Relaxed point defects in Mg3Zn7Li10N10 (Pmn21)

Each is one defect in a periodic cell, named by the atoms that it adds and removes. Nearby atoms may have rearranged, and its site needn't be the most stable one. Unless it was free, the lattice is the bulk crystal's, which may come from another functional.

One N vacancy (Li80Mg24N79Zn56, charge +1), relaxed in r2SCAN:
239
Lattice="-6.9095 0 4.8962 6.9095 0 4.8962 0 34.7042 0" pbc="T T T"
N 0.004 4.46 0.017
N 0.004 7.918 0.018
N 0.003 11.351 0.026
N 0.003 14.79 0.037
N -0.002 21.631 0.037
N -0.004 25.071 0.025
N -0.004 28.522 0.007
Mg 0 33.963 1.027
Li 0.001 2.533 1.234
Mg -1.723 4.4 1.245
Mg 1.73 4.399 1.246
Li 0.003 6.21 1.217
Zn -1.723 7.894 1.243
Zn 1.729 7.894 1.245
Li 0.003 9.611 1.234
Zn -1.724 11.321 1.242
Zn 1.728 11.322 1.243
Li 0 13.04 1.243
Li -0.003 23.381 1.245
Zn -1.731 25.098 1.243
Zn 1.721 25.099 1.24
Li -0.006 26.815 1.24
Zn -1.73 28.526 1.23
Zn 1.719 28.526 1.229
Zn -1.737 14.756 1.252
Zn 1.74 14.752 1.252
Li 0.002 16.453 1.284
Zn -1.824 18.209 1.338
Zn 1.824 18.211 1.339
Li -0.001 19.97 1.285
Zn -1.742 21.668 1.253
Zn 1.736 21.669 1.255
Li -0.004 30.164 1.263
N -1.728 33.776 2.255
N 1.727 33.776 2.255
N -1.726 2.67 2.441
N 1.729 2.669 2.441
N -1.724 6.183 2.456
N 1.73 6.182 2.457
N -1.724 9.63 2.469
N 1.731 9.63 2.47
N -1.724 13.066 2.475
N 1.73 13.066 2.477
N -1.729 16.502 2.487
N 1.729 16.501 2.486
N -1.731 19.917 2.487
N 1.727 19.92 2.489
N -1.729 23.354 2.478
N 1.725 23.355 2.477
N -1.73 26.788 2.469
N 1.724 26.788 2.468
N -1.729 30.245 2.466
N 1.725 30.245 2.466
Li -3.455 33.585 3.443
Li 0 33.586 3.443
Li 3.455 33.585 3.443
Mg -1.726 0.751 3.472
Mg 1.727 0.751 3.472
Mg -3.453 2.782 3.658
Mg 0.002 2.782 3.658
Mg 3.456 2.782 3.658
Li -5.18 4.547 3.712
Li -1.725 4.547 3.712
Li 1.73 4.547 3.712
Li 5.185 4.547 3.712
Zn -3.453 6.186 3.678
Zn 0.001 6.184 3.676
Zn 3.458 6.186 3.678
Li -5.181 7.894 3.688
Li -1.726 7.892 3.687
Li 1.73 7.892 3.688
Li 5.185 7.893 3.687
Zn -3.453 9.607 3.689
Zn 0.001 9.604 3.684
Zn 3.456 9.607 3.689
Li -5.182 11.323 3.691
Li -1.719 11.318 3.691
Li 1.722 11.318 3.69
Li 5.184 11.323 3.691
Zn -3.445 13.028 3.699
Zn 0.002 13.036 3.69
Zn 3.447 13.029 3.699
Li -5.156 14.743 3.705
Li 5.16 14.742 3.705
Li -1.725 14.755 3.7
Li 1.726 14.759 3.698
Zn -3.454 16.479 3.717
Zn -0.001 16.487 3.709
Zn 3.454 16.476 3.716
Li -5.145 18.208 3.711
Li 5.144 18.21 3.712
Zn -3.456 19.943 3.717
Zn -0.001 19.934 3.71
Zn 3.451 19.943 3.718
Li -5.16 21.679 3.708
Li -1.73 21.66 3.7
Li 1.724 21.665 3.703
Li 5.152 21.677 3.706
Zn -3.449 23.392 3.699
Zn -0.004 23.383 3.691
Zn 3.443 23.393 3.699
Li -5.187 25.095 3.689
Li -1.725 25.102 3.689
Li 1.716 25.1 3.689
Li 5.179 25.096 3.689
Zn -3.459 26.814 3.696
Zn -0.004 26.817 3.691
Zn 3.45 26.814 3.696
Li -1.733 28.501 3.668
Li 1.725 28.501 3.668
Li 5.178 28.5 3.668
Mg -3.457 30.311 3.694
Mg -0.002 30.311 3.695
Mg 3.453 30.311 3.694
Li -5.184 32.181 3.686
Li -1.729 32.181 3.686
Li 1.726 32.181 3.686
Li 5.181 32.181 3.686
Li -1.719 18.212 3.761
Li 1.717 18.208 3.761
N -3.454 0.93 4.701
N 0 0.93 4.701
N 3.455 0.93 4.701
N -3.451 4.462 4.914
N 0.004 4.46 4.913
N 3.458 4.462 4.914
N -3.451 7.918 4.916
N 0.004 7.917 4.914
N 3.459 7.918 4.916
N -3.451 11.345 4.923
N 0.004 11.346 4.921
N 3.457 11.346 4.923
N -3.444 14.779 4.932
N 0.002 14.781 4.928
N 3.447 14.78 4.932
N -3.454 18.21 4.948
N -0.001 18.21 4.941
N -3.448 21.641 4.934
N -0.002 21.64 4.929
N 3.444 21.641 4.934
N -3.457 25.076 4.923
N -0.004 25.076 4.921
N 3.451 25.077 4.923
N -3.459 28.525 4.906
N -0.004 28.524 4.904
N 3.451 28.524 4.906
N -3.456 32.036 4.892
N -0.002 32.037 4.893
N 3.453 32.036 4.892
N 3.453 18.21 4.951
Li -5.181 1.129 5.886
Li -1.727 1.129 5.886
Li 1.728 1.129 5.886
Li 5.183 1.129 5.887
Mg -3.456 33.962 5.923
Mg 0 33.963 5.923
Mg 3.454 33.962 5.923
Li -3.454 2.533 6.13
Li 0.001 2.533 6.13
Li 3.456 2.533 6.129
Mg -1.723 4.399 6.141
Mg 1.73 4.399 6.142
Li -3.453 6.209 6.117
Li 0.002 6.21 6.113
Li 3.458 6.208 6.117
Zn -1.724 7.893 6.14
Zn 1.73 7.893 6.141
Li -3.456 9.609 6.136
Li 0.004 9.609 6.13
Li 3.459 9.609 6.136
Zn -1.727 11.313 6.138
Zn 1.733 11.316 6.14
Li -3.449 13.037 6.146
Li 0 13.02 6.135
Li 3.457 13.039 6.146
Zn -1.712 14.736 6.146
Zn 1.714 14.734 6.144
Li 0.001 16.487 6.124
Li -0.005 19.933 6.125
Zn -1.718 21.683 6.146
Zn 1.709 21.68 6.149
Li -3.457 23.386 6.147
Li -0.003 23.399 6.137
Li 3.447 23.385 6.147
Zn -1.735 25.105 6.14
Zn 1.724 25.106 6.137
Li -3.461 26.818 6.139
Li -0.006 26.817 6.136
Li 3.453 26.818 6.139
Zn -1.732 28.528 6.126
Zn 1.72 28.527 6.125
Mg -5.183 31.929 6.11
Mg -1.729 31.928 6.11
Mg 1.727 31.929 6.11
Mg 5.18 31.928 6.11
Li -3.426 16.45 6.156
Li 3.423 16.452 6.156
Zn -1.715 18.209 6.187
Zn 1.712 18.211 6.186
Li -3.427 19.969 6.157
Li 3.424 19.968 6.157
Li -3.459 30.164 6.161
Li -0.004 30.164 6.16
Li 3.451 30.164 6.161
N -1.728 33.776 7.151
N 1.727 33.776 7.152
N -1.727 2.67 7.338
N 1.729 2.67 7.338
N -1.724 6.182 7.352
N 1.73 6.182 7.352
N -1.725 9.629 7.367
N 1.731 9.629 7.367
N -1.724 13.061 7.377
N 1.73 13.062 7.377
N -1.718 16.493 7.395
N 1.719 16.494 7.397
N -1.72 19.927 7.398
N 1.717 19.923 7.399
N -1.729 23.358 7.378
N 1.725 23.358 7.378
N -1.731 26.789 7.366
N 1.725 26.789 7.365
N -1.729 30.245 7.362
N 1.725 30.245 7.362
Li 0 33.585 8.339
Mg -1.726 0.751 8.368
Mg 1.727 0.751 8.368
Mg 0.002 2.782 8.554
Zn 0.002 6.185 8.572
Zn 0.001 9.607 8.58
Zn 0.002 13.033 8.585
Zn 0 16.412 8.558
Zn -0.002 20.009 8.559
Zn -0.003 23.386 8.584
Zn -0.003 26.813 8.587
Li 1.724 28.5 8.564
Mg -0.002 30.311 8.59
N 0 0.93 9.597
N -0.002 32.037 9.789

One N vacancy (Li80Mg24N79Zn56, charge -1), relaxed in r2SCAN:
239
Lattice="-6.9095 0 4.8962 6.9095 0 4.8962 0 34.7042 0" pbc="T T T"
N 0 4.436 0.033
N 0 7.886 0.024
N -0.001 11.324 0.02
N -0.001 14.771 0.015
N 0.001 21.658 0.019
N 0 25.097 0.024
N -0.001 28.547 0.022
N 0 32.051 0.002
Mg 0 33.96 1.035
Li 0 2.538 1.229
Li -0.001 6.206 1.231
Li -0.001 9.61 1.238
Zn -1.727 11.328 1.242
Zn 1.724 11.328 1.241
Li -0.002 13.053 1.236
Zn -1.737 14.772 1.242
Zn 1.736 14.771 1.242
Zn -1.735 21.658 1.246
Zn 1.736 21.658 1.247
Li -0.001 23.371 1.238
Zn -1.727 25.088 1.246
Zn 1.725 25.088 1.245
Li -0.002 26.808 1.247
Zn -1.729 28.517 1.245
Zn 1.726 28.516 1.243
Mg -1.727 4.394 1.261
Mg 1.727 4.393 1.261
Zn -1.728 7.893 1.253
Zn 1.725 7.892 1.252
Li 0.001 16.46 1.256
Li 0 19.974 1.265
Li -0.001 30.158 1.287
N -1.728 33.783 2.26
N 1.727 33.784 2.26
N -1.728 2.656 2.449
N 1.727 2.655 2.449
N -1.728 6.155 2.468
N 1.727 6.155 2.468
N -1.727 9.597 2.471
N 1.727 9.597 2.471
N -1.728 13.044 2.466
N 1.725 13.042 2.467
N -1.731 16.501 2.459
N 1.734 16.498 2.464
N -1.732 19.934 2.463
N 1.733 19.94 2.468
N -1.728 23.383 2.472
N 1.727 23.384 2.471
N -1.728 26.816 2.476
N 1.727 26.817 2.475
N -1.727 30.27 2.483
N 1.727 30.27 2.484
Mg -1.727 0.75 3.483
Mg 1.727 0.75 3.483
Li -3.455 33.585 3.453
Li 0 33.586 3.453
Li 3.455 33.585 3.453
Li 5.113 18.216 3.647
Mg -3.455 2.777 3.66
Mg 0 2.777 3.66
Mg 3.455 2.777 3.66
Li -5.183 4.547 3.733
Li -1.728 4.547 3.733
Li 1.727 4.547 3.733
Li 5.182 4.547 3.733
Zn -3.456 6.186 3.694
Zn -0.001 6.186 3.685
Zn 3.454 6.185 3.694
Li -5.184 7.893 3.696
Li -1.728 7.892 3.697
Li 1.726 7.891 3.696
Li 5.182 7.892 3.697
Zn -3.455 9.608 3.694
Zn -0.001 9.609 3.688
Zn 3.454 9.607 3.694
Li -5.181 11.327 3.69
Li -1.725 11.322 3.691
Li 1.723 11.321 3.69
Li 5.179 11.327 3.691
Zn -3.447 13.042 3.694
Zn -0.002 13.043 3.684
Zn 3.444 13.038 3.694
Li -5.16 14.757 3.694
Li -1.722 14.768 3.688
Li 1.723 14.765 3.69
Li 5.156 14.753 3.694
Zn -3.446 16.493 3.702
Zn 0.002 16.491 3.685
Zn 3.447 16.489 3.704
Li -5.124 18.214 3.654
Li -1.71 18.216 3.686
Li 1.717 18.217 3.687
Zn -3.448 19.938 3.705
Zn 0.002 19.941 3.69
Zn 3.447 19.944 3.707
Li -5.164 21.666 3.699
Li -1.723 21.659 3.693
Li 1.724 21.664 3.696
Li 5.163 21.67 3.698
Zn -3.449 23.379 3.7
Zn -0.001 23.38 3.685
Zn 3.449 23.382 3.699
Li -5.182 25.092 3.693
Li -1.726 25.097 3.694
Li 1.724 25.097 3.693
Li 5.181 25.092 3.694
Zn -3.456 26.808 3.704
Zn -0.001 26.811 3.701
Zn 3.454 26.809 3.704
Li -5.183 28.499 3.685
Li -1.729 28.499 3.686
Li 1.727 28.5 3.686
Li 5.181 28.499 3.687
Mg -3.455 30.314 3.712
Mg 0 30.313 3.712
Mg 3.455 30.314 3.712
Li -5.183 32.17 3.679
Li -1.728 32.171 3.679
Li 1.727 32.171 3.679
Li 5.182 32.17 3.679
N -3.455 0.925 4.708
N -0.001 0.926 4.708
N 3.454 0.925 4.708
N -3.454 4.435 4.931
N 0 4.435 4.929
N 3.455 4.435 4.931
N -3.455 7.883 4.923
N 0 7.884 4.921
N 3.455 7.883 4.923
N -3.455 11.315 4.918
N -0.001 11.316 4.919
N 3.454 11.314 4.92
N -3.448 14.77 4.918
N 0.001 14.765 4.912
N 3.446 14.766 4.924
N -3.432 18.219 4.913
N 0.003 18.218 4.906
N 3.436 18.219 4.923
N -3.448 21.661 4.923
N 0 21.669 4.916
N 3.449 21.666 4.929
N -3.455 25.105 4.923
N -0.001 25.105 4.923
N 3.455 25.106 4.925
N -0.001 28.549 4.919
N -3.456 28.55 4.919
N 3.454 28.55 4.919
N -3.455 32.052 4.898
N 0 32.052 4.898
N 3.455 32.052 4.898
Li -5.182 1.125 5.901
Li -1.727 1.125 5.901
Li 1.728 1.125 5.901
Li 5.182 1.125 5.901
Mg -3.455 33.96 5.931
Mg 0 33.96 5.931
Mg 3.454 33.96 5.931
Li -3.455 2.539 6.125
Li 0 2.539 6.125
Li 3.454 2.539 6.125
Li -3.456 6.205 6.135
Li -0.001 6.206 6.127
Li 3.454 6.205 6.135
Zn -1.729 7.892 6.15
Zn 1.726 7.892 6.149
Li -3.458 9.609 6.141
Li -0.001 9.606 6.135
Li 3.455 9.608 6.141
Zn -1.731 11.321 6.14
Zn 1.727 11.322 6.139
Li -3.453 13.046 6.142
Li -0.002 13.034 6.129
Li 3.451 13.044 6.144
Zn -1.717 14.762 6.134
Zn 1.715 14.758 6.135
Li -3.443 16.486 6.143
Li 0.002 16.496 6.108
Li 3.439 16.482 6.146
Zn -5.156 18.22 6.124
Zn -1.715 18.216 6.126
Zn 1.716 18.216 6.129
Zn 5.144 18.218 6.129
Li -3.441 19.947 6.147
Li 0.002 19.935 6.119
Li 3.438 19.95 6.149
Zn -1.716 21.666 6.139
Zn 1.715 21.667 6.141
Li -3.452 23.378 6.147
Li -0.001 23.389 6.132
Li 3.451 23.38 6.149
Zn -1.731 25.093 6.143
Zn 1.728 25.093 6.143
Li -3.458 26.811 6.147
Li -0.001 26.812 6.144
Li 3.455 26.811 6.147
Zn -1.73 28.517 6.141
Zn 1.728 28.517 6.14
Mg -5.182 31.931 6.11
Mg -1.728 31.931 6.11
Mg 1.727 31.931 6.11
Mg 5.182 31.931 6.11
Mg -1.727 4.393 6.158
Mg 1.727 4.393 6.157
Li -3.456 30.158 6.184
Li -0.001 30.158 6.183
Li 3.454 30.159 6.184
N -1.728 33.783 7.156
N 1.727 33.784 7.156
N -1.728 2.655 7.345
N 1.727 2.655 7.345
N -1.728 6.154 7.365
N 1.727 6.155 7.365
N -1.728 9.596 7.369
N 1.727 9.597 7.369
N -1.73 13.039 7.368
N 1.729 13.041 7.368
N -1.717 16.492 7.37
N 1.717 16.493 7.375
N -1.715 19.942 7.375
N 1.716 19.939 7.38
N -1.728 23.385 7.372
N 1.729 23.384 7.373
N -1.728 26.818 7.373
N 1.727 26.817 7.373
N -1.727 30.27 7.38
N 1.728 30.27 7.38
Li 0 33.585 8.349
Mg -1.727 0.75 8.379
Mg 1.727 0.75 8.379
Zn -0.004 16.432 8.548
Mg 0 2.777 8.556
Zn -0.001 6.187 8.581
Zn -0.001 9.613 8.585
Zn -0.001 13.045 8.577
Zn -0.003 19.98 8.567
Zn 0 23.376 8.579
Zn -0.001 26.808 8.596
Mg 0 30.312 8.608
N 0 0.926 9.605

One N vacancy (Li80Mg24N79Zn56, atomic moments summing to 0.6 μB), relaxed in r2SCAN:
239
Lattice="-6.9095 0 4.8962 6.9095 0 4.8962 0 34.7042 0" pbc="T T T"
N 0.002 4.451 0.023
N 0.002 7.905 0.021
N 0.002 11.339 0.022
N 0.001 14.778 0.022
N 0.002 21.646 0.025
N -0.001 25.085 0.023
N -0.001 28.534 0.014
Mg 0 33.962 1.026
Li 0 2.537 1.229
Li 0.001 6.211 1.223
Zn -1.726 7.899 1.247
Zn 1.727 7.899 1.247
Li 0.001 9.616 1.235
Zn -1.725 11.331 1.241
Zn 1.727 11.332 1.241
Li 0.001 13.051 1.237
Zn -1.735 14.769 1.245
Zn 1.737 14.767 1.247
Zn -1.737 21.657 1.248
Li -0.001 23.372 1.241
Zn -1.728 25.09 1.243
Zn 1.724 25.09 1.243
Li -0.003 26.809 1.243
Zn -1.727 28.519 1.235
Zn 1.723 28.519 1.234
Mg -1.725 4.4 1.252
Mg 1.729 4.399 1.252
Li 0.003 16.464 1.26
Zn -1.795 18.213 1.279
Zn 1.79 18.214 1.277
Li 0.002 19.964 1.27
Zn 1.737 21.659 1.251
Li -0.001 30.16 1.274
N -1.727 33.78 2.253
N 1.728 33.78 2.253
N -1.727 2.664 2.442
N 1.729 2.664 2.442
N -1.726 6.172 2.461
N 1.729 6.172 2.461
N -1.725 9.616 2.47
N 1.729 9.616 2.47
N -1.723 13.054 2.47
N 1.728 13.052 2.47
N -1.73 16.5 2.471
N 1.734 16.497 2.474
N -1.732 19.924 2.474
N 1.734 19.929 2.477
N -1.726 23.37 2.474
N 1.727 23.371 2.474
N -1.727 26.802 2.471
N 1.726 26.803 2.471
N -1.726 30.257 2.473
N 1.727 30.257 2.473
Li -3.454 33.583 3.443
Li 0.001 33.584 3.442
Li 3.456 33.583 3.442
Mg -1.727 0.75 3.472
Mg 1.727 0.75 3.473
Mg -3.454 2.782 3.658
Mg 0.001 2.782 3.657
Mg 3.456 2.782 3.658
Li -5.181 4.55 3.721
Li -1.726 4.551 3.721
Li 1.729 4.55 3.721
Li 5.184 4.55 3.721
Zn -3.454 6.191 3.684
Zn 0.001 6.189 3.679
Zn 3.456 6.19 3.684
Li -5.182 7.898 3.692
Li -1.727 7.897 3.691
Li 1.728 7.897 3.691
Li 5.183 7.898 3.691
Zn -3.453 9.613 3.691
Zn 0.001 9.612 3.686
Zn 3.455 9.613 3.691
Li -5.181 11.33 3.69
Li -1.721 11.325 3.689
Li 1.724 11.325 3.69
Li 5.182 11.33 3.69
Zn -3.445 13.039 3.696
Zn 0.001 13.043 3.686
Zn 3.447 13.039 3.696
Li -5.158 14.751 3.699
Li -1.722 14.764 3.692
Li 1.725 14.763 3.693
Li 5.161 14.751 3.698
Zn -3.45 16.488 3.707
Zn 0.002 16.489 3.688
Zn 3.45 16.484 3.709
Li -5.131 18.211 3.682
Li -1.713 18.212 3.723
Li 1.716 18.211 3.719
Li 5.128 18.211 3.68
Zn -3.451 19.937 3.711
Zn 0.002 19.934 3.696
Zn 3.45 19.939 3.711
Li -5.161 21.67 3.703
Li -1.723 21.657 3.695
Li 1.725 21.66 3.699
Li 5.159 21.669 3.701
Zn -3.448 23.382 3.699
Zn 0 23.378 3.687
Zn 3.447 23.383 3.699
Li -5.183 25.09 3.69
Li -1.724 25.097 3.69
Li 1.722 25.097 3.69
Li 5.181 25.091 3.69
Zn -3.457 26.808 3.699
Zn -0.002 26.811 3.695
Zn 3.453 26.809 3.699
Li -5.183 28.498 3.675
Li -1.73 28.499 3.675
Li 1.727 28.5 3.675
Li 5.181 28.498 3.676
Mg -3.454 30.31 3.701
Mg 0.001 30.31 3.702
Mg 3.455 30.31 3.702
Li -5.183 32.174 3.679
Li -1.728 32.174 3.679
Li 1.727 32.174 3.679
Li 5.182 32.174 3.679
N -3.454 0.928 4.7
N 0 0.929 4.701
N 3.455 0.929 4.7
N -3.452 4.451 4.92
N 0.002 4.45 4.919
N 3.457 4.451 4.92
N -3.453 7.904 4.92
N 0.002 7.903 4.918
N 3.457 7.904 4.919
N -3.451 11.331 4.921
N 0.002 11.331 4.92
N 3.456 11.33 4.922
N -3.445 14.77 4.924
N 0.002 14.769 4.917
N 3.448 14.768 4.927
N -3.437 18.212 4.931
N 0.001 18.211 4.923
N 3.44 18.212 4.936
N -3.446 21.654 4.929
N 0 21.656 4.921
N 3.447 21.656 4.931
N -3.454 25.093 4.923
N 0 25.092 4.922
N 3.454 25.093 4.923
N -3.456 28.536 4.911
N -0.001 28.536 4.911
N 3.454 28.536 4.912
N -3.455 32.044 4.891
N 0 32.045 4.892
N 3.455 32.044 4.891
Li -5.181 1.128 5.888
Li -1.727 1.128 5.889
Li 1.728 1.128 5.888
Li 5.183 1.128 5.889
Mg -3.455 33.961 5.921
Mg 0 33.962 5.922
Mg 3.454 33.961 5.921
Li -3.454 2.538 6.124
Li 0 2.538 6.125
Li 3.455 2.538 6.124
Mg -1.724 4.4 6.148
Mg 1.729 4.4 6.148
Li -3.454 6.21 6.124
Li 0.001 6.211 6.119
Li 3.456 6.21 6.124
Zn -1.727 7.899 6.144
Zn 1.729 7.898 6.144
Li -3.457 9.615 6.138
Li 0.002 9.613 6.132
Li 3.458 9.614 6.138
Zn -1.729 11.324 6.139
Zn 1.731 11.324 6.139
Li -3.452 13.045 6.143
Li 0 13.031 6.129
Li 3.455 13.044 6.144
Zn 1.714 14.748 6.138
Zn -1.714 14.751 6.137
Li -3.434 16.466 6.145
Li -0.001 16.49 6.11
Li 3.431 16.468 6.146
Li -0.003 19.932 6.119
Li 3.43 19.956 6.15
Zn -1.716 21.671 6.141
Zn 1.714 21.671 6.143
Li -3.453 23.381 6.146
Li -0.001 23.392 6.133
Li 3.451 23.38 6.147
Zn -1.731 25.097 6.141
Zn 1.728 25.097 6.14
Li -3.459 26.812 6.143
Li -0.002 26.812 6.139
Li 3.455 26.813 6.143
Zn -1.729 28.52 6.132
Zn 1.724 28.52 6.131
Mg -5.181 31.928 6.108
Mg -1.728 31.927 6.108
Mg 1.728 31.928 6.108
Mg 5.182 31.927 6.108
Zn -1.718 18.209 6.157
Zn 1.716 18.21 6.156
Li -3.432 19.956 6.15
Li -3.456 30.159 6.171
Li -0.001 30.159 6.17
Li 3.454 30.159 6.171
N -1.727 33.78 7.149
N 1.728 33.78 7.149
N -1.727 2.664 7.338
N 1.729 2.664 7.338
N -1.726 6.172 7.358
N 1.729 6.172 7.358
N -1.726 9.615 7.368
N 1.73 9.615 7.368
N -1.726 13.049 7.371
N 1.73 13.049 7.371
N -1.718 16.487 7.381
N 1.719 16.488 7.383
N -1.716 19.935 7.384
N 1.717 19.934 7.386
N -1.728 23.373 7.374
N 1.728 23.373 7.374
N -1.728 26.804 7.369
N 1.727 26.803 7.369
N -1.727 30.258 7.369
N 1.727 30.258 7.369
Li 0.001 33.584 8.338
Mg -1.727 0.75 8.369
Mg 1.727 0.75 8.369
Zn 0 16.424 8.546
Mg 0.001 2.782 8.553
Zn 0 6.19 8.575
Zn 0 9.616 8.583
Zn 0.001 13.044 8.579
Zn -0.002 19.991 8.56
Zn -0.001 23.377 8.58
Zn -0.001 26.808 8.59
Mg 0.001 30.31 8.598
N 0 0.929 9.597
N 0 32.044 9.788

One N vacancy (Li80Mg24N79Zn56, charge +2, atomic moments summing to 0.6 μB), relaxed in r2SCAN:
239
Lattice="-6.9095 0 4.8962 6.9095 0 4.8962 0 34.7042 0" pbc="T T T"
N 0.002 4.468 0.008
N 0.002 7.922 0.014
N 0.002 11.356 0.024
N 0.002 14.798 0.043
N 0.001 21.621 0.042
N 0 25.066 0.021
N 0 28.521 -0.001
Mg 0 33.964 1.022
Li 0.001 2.525 1.233
Mg -1.725 4.395 1.236
Mg 1.728 4.395 1.236
Li 0 6.204 1.213
Zn -1.726 7.885 1.238
Zn 1.727 7.885 1.239
Li 0 9.598 1.234
Zn -1.725 11.306 1.239
Zn 1.725 11.305 1.24
Li -0.001 13.028 1.248
Li -0.002 23.395 1.247
Zn -1.726 25.118 1.236
Zn 1.722 25.118 1.235
Li -0.002 26.831 1.235
Zn 1.724 28.54 1.221
Zn -1.743 14.739 1.255
Zn 1.744 14.738 1.256
Li 0.001 16.45 1.289
Li 0.001 19.97 1.287
Zn -1.743 21.682 1.255
Zn 1.741 21.682 1.256
Li 0 30.176 1.252
Zn -1.919 18.209 1.408
Zn 1.928 18.209 1.418
N -1.728 33.779 2.251
N 1.727 33.779 2.251
N -1.726 2.675 2.436
N 1.73 2.674 2.436
N -1.726 6.186 2.449
N 1.728 6.186 2.45
N -1.725 9.63 2.467
N 1.729 9.63 2.467
N -1.724 13.066 2.475
N 1.727 13.066 2.475
N -1.727 16.502 2.487
N 1.728 16.5 2.49
N -1.728 19.913 2.488
N 1.728 19.915 2.49
N -1.725 23.352 2.474
N 1.725 23.352 2.474
N -1.726 26.789 2.462
N 1.727 26.788 2.462
N -1.726 30.242 2.457
N 1.729 30.242 2.457
Li -3.454 33.588 3.437
Li 0.001 33.589 3.437
Li 3.456 33.588 3.437
Mg -1.726 0.752 3.468
Mg 1.728 0.752 3.469
Mg -3.454 2.778 3.655
Mg 0.002 2.778 3.654
Mg 3.456 2.778 3.655
Li -5.182 4.539 3.701
Li -1.727 4.539 3.701
Li 1.727 4.539 3.701
Li 5.183 4.539 3.701
Zn -3.455 6.175 3.67
Zn 0 6.175 3.672
Zn 3.456 6.174 3.67
Li -5.182 7.882 3.685
Li -1.728 7.88 3.685
Li 1.729 7.879 3.685
Li 5.183 7.882 3.685
Zn -3.454 9.592 3.687
Zn 0 9.587 3.68
Zn 3.455 9.592 3.687
Li -5.181 11.309 3.69
Li -1.718 11.299 3.69
Li 1.719 11.299 3.69
Li 5.181 11.309 3.691
Zn -3.437 13.005 3.697
Zn 0 13.018 3.689
Zn 3.437 13.004 3.698
Li -5.132 14.713 3.712
Li -1.723 14.742 3.703
Li 1.723 14.743 3.703
Li 5.131 14.712 3.711
Zn -3.454 16.468 3.727
Zn -0.001 16.478 3.711
Zn 3.453 16.468 3.727
Li -5.148 18.21 3.73
Li 5.149 18.211 3.726
Zn -0.001 19.942 3.708
Zn -3.455 19.95 3.725
Zn 3.453 19.951 3.725
Li -5.13 21.71 3.712
Li -1.724 21.676 3.702
Li 1.723 21.677 3.703
Li 5.128 21.71 3.71
Zn -3.436 23.416 3.695
Zn -0.001 23.403 3.688
Zn 3.434 23.415 3.695
Li -5.181 25.111 3.685
Li -1.719 25.121 3.685
Li 1.717 25.121 3.685
Li 5.178 25.111 3.686
Zn -3.455 26.829 3.689
Zn -0.001 26.834 3.683
Zn 3.453 26.829 3.689
Li -1.73 28.512 3.66
Li 1.729 28.512 3.66
Mg -3.454 30.319 3.683
Mg 0.001 30.32 3.684
Mg 3.457 30.319 3.683
Li -5.183 32.189 3.683
Li -1.728 32.19 3.683
Li 1.727 32.19 3.682
Li 5.182 32.189 3.682
Li -1.71 18.211 3.792
Li 1.709 18.211 3.8
N -3.453 0.93 4.698
N 0.001 0.932 4.698
N 3.456 0.93 4.698
N -3.453 4.467 4.905
N 0.002 4.466 4.905
N 3.456 4.467 4.905
N -3.453 7.918 4.912
N 0.002 7.918 4.91
N 3.457 7.918 4.911
N -3.452 11.345 4.923
N 0.002 11.345 4.919
N 3.454 11.345 4.924
N -3.438 14.776 4.935
N 0.001 14.78 4.928
N 3.441 14.777 4.935
N -3.44 21.641 4.935
N 0.001 21.638 4.926
N 3.44 21.64 4.936
N -3.452 25.078 4.92
N 0 25.079 4.916
N 3.453 25.077 4.92
N -3.455 28.524 4.898
N 0 28.524 4.896
N 3.455 28.524 4.898
N -3.455 32.035 4.885
N 0 32.036 4.886
N 3.455 32.035 4.885
N -3.451 18.208 4.958
N 0 18.209 4.952
N 3.453 18.209 4.96
Li -5.18 1.128 5.882
Li -1.726 1.128 5.883
Li 1.729 1.128 5.883
Li 5.183 1.128 5.883
Mg -3.455 33.962 5.918
Mg 0 33.964 5.918
Mg 3.454 33.962 5.918
Li -3.454 2.526 6.127
Li 0.001 2.525 6.129
Li 3.456 2.526 6.128
Mg -1.725 4.395 6.132
Mg 1.728 4.395 6.133
Li -3.455 6.202 6.112
Li 0 6.204 6.109
Li 3.456 6.202 6.112
Zn -1.727 7.885 6.135
Zn 1.728 7.885 6.135
Li -3.458 9.597 6.134
Li 0 9.595 6.128
Li 3.458 9.597 6.135
Zn -1.729 11.297 6.136
Zn 1.73 11.297 6.136
Li -3.453 13.019 6.148
Li 0.001 12.997 6.136
Li 3.453 13.02 6.147
Zn -1.704 14.709 6.142
Zn 1.705 14.711 6.142
Li -0.002 16.481 6.105
Li -0.002 19.94 6.102
Zn -1.705 21.717 6.14
Zn 1.704 21.715 6.142
Li -3.455 23.406 6.146
Li 0 23.427 6.135
Li 3.452 23.404 6.146
Zn -1.73 25.13 6.132
Zn 1.728 25.13 6.132
Li -3.459 26.834 6.135
Li -0.001 26.835 6.131
Li 3.457 26.834 6.136
Zn -1.728 28.542 6.116
Zn 1.726 28.542 6.117
Zn 5.184 28.541 6.117
Li -3.455 30.175 6.149
Li 0 30.175 6.148
Li 3.455 30.175 6.149
Mg -5.181 31.936 6.105
Mg -1.728 31.936 6.105
Mg 1.728 31.936 6.105
Mg 5.181 31.935 6.105
Li -3.401 16.418 6.159
Li 3.402 16.423 6.159
Zn -1.709 18.208 6.203
Zn 1.707 18.209 6.206
Li -3.401 20.001 6.158
Li 3.404 19.997 6.158
N -1.727 33.779 7.147
N 1.728 33.779 7.148
N -1.726 2.675 7.333
N 1.729 2.674 7.333
N -1.725 6.186 7.346
N 1.728 6.186 7.346
N -1.726 9.63 7.366
N 1.729 9.63 7.366
N -1.727 13.059 7.38
N 1.729 13.06 7.379
N -1.715 16.493 7.407
N 1.716 16.495 7.41
N -1.717 19.922 7.407
N 1.718 19.922 7.408
N -1.728 23.361 7.379
N 1.729 23.361 7.379
N -1.727 26.791 7.362
N 1.727 26.791 7.361
N -1.725 30.242 7.353
N 1.728 30.243 7.352
Li 0.001 33.588 8.333
Mg -1.726 0.752 8.365
Mg 1.728 0.752 8.365
Zn -0.001 16.312 8.502
Zn 0 20.114 8.495
Mg 0.002 2.779 8.55
Zn 0 6.176 8.568
Zn 0 9.595 8.576
Zn 0 13.016 8.581
Zn -0.001 23.406 8.579
Zn -0.001 26.825 8.58
Li -1.728 28.51 8.557
Li 1.727 28.51 8.557
Mg 0.002 30.319 8.58
N 0.001 0.932 9.594
N 0 32.035 9.783
